Relaxed structures: P4/nmm Ba2OTe(001) on Fm-3m KI(100)

1 cell of Ba2OTe(001) on 1 of KI(100), with [010] along [011]; the film is strained by −1.6% and −1.6% in the plane and +0.8% along its normal. The learned potential PET-MAD placed the film on the substrate, for up to three pairs of terminations. DFT then relaxed up to 6 Å on each side of the interface, with the rest of the substrate held and the rest of the film rigid, and the same atoms of each slab alone.

The interface (8 Ba, 6 I, 6 K, 4 O and 4 Te atoms), relaxed in r2SCAN+rVV10:
28
Lattice="4.9589 0 0 0 4.9589 0 0 0 51.2" pbc="T T F"
I 0.001 0.001 6.746
K 2.482 2.482 6.781
K 0.012 0.009 10.252
I 2.476 2.48 10.268
I 0 0 13.766
K 2.479 2.479 13.766
K 0 0 17.272
I 2.479 2.479 17.272
K 2.471 2.435 20.737
I 4.95 4.914 20.804
I 2.474 2.411 24.179
K 4.954 4.89 24.391
Ba 2.472 2.401 27.775
Te 4.952 4.881 28.074
O 2.471 2.403 30.201
Ba 4.948 2.412 31.112
Ba 2.463 4.885 31.111
O 4.939 4.896 32.026
Te 2.46 2.416 34.113
Ba 4.939 4.896 34.475
Ba 2.46 2.417 37.802
Te 4.939 4.896 38.165
O 2.459 2.417 40.251
Ba 2.458 4.896 41.15
Ba 4.933 2.418 41.156
O 4.946 4.901 42.081
Te 2.467 2.421 44.135
Ba 4.949 4.9 44.47

The strained slab of P4/nmm Ba2OTe(001) alone (8 Ba, 4 O and 4 Te atoms), relaxed in r2SCAN+rVV10:
16
Lattice="4.9589 0 0 0 4.9589 0 0 0 30.24" pbc="T T F"
Ba 2.457 2.426 6.788
Te 4.935 4.905 7.12
O 2.458 2.427 9.18
Ba 4.936 2.426 10.107
Ba 2.457 4.906 10.107
O 4.936 4.905 11.008
Te 2.457 2.425 13.095
Ba 4.936 4.904 13.457
Ba 2.456 2.425 16.784
Te 4.936 4.905 17.147
O 2.456 2.426 19.234
Ba 4.93 2.427 20.138
Ba 2.455 4.905 20.132
O 4.943 4.91 21.063
Te 2.464 2.43 23.117
Ba 4.945 4.909 23.452
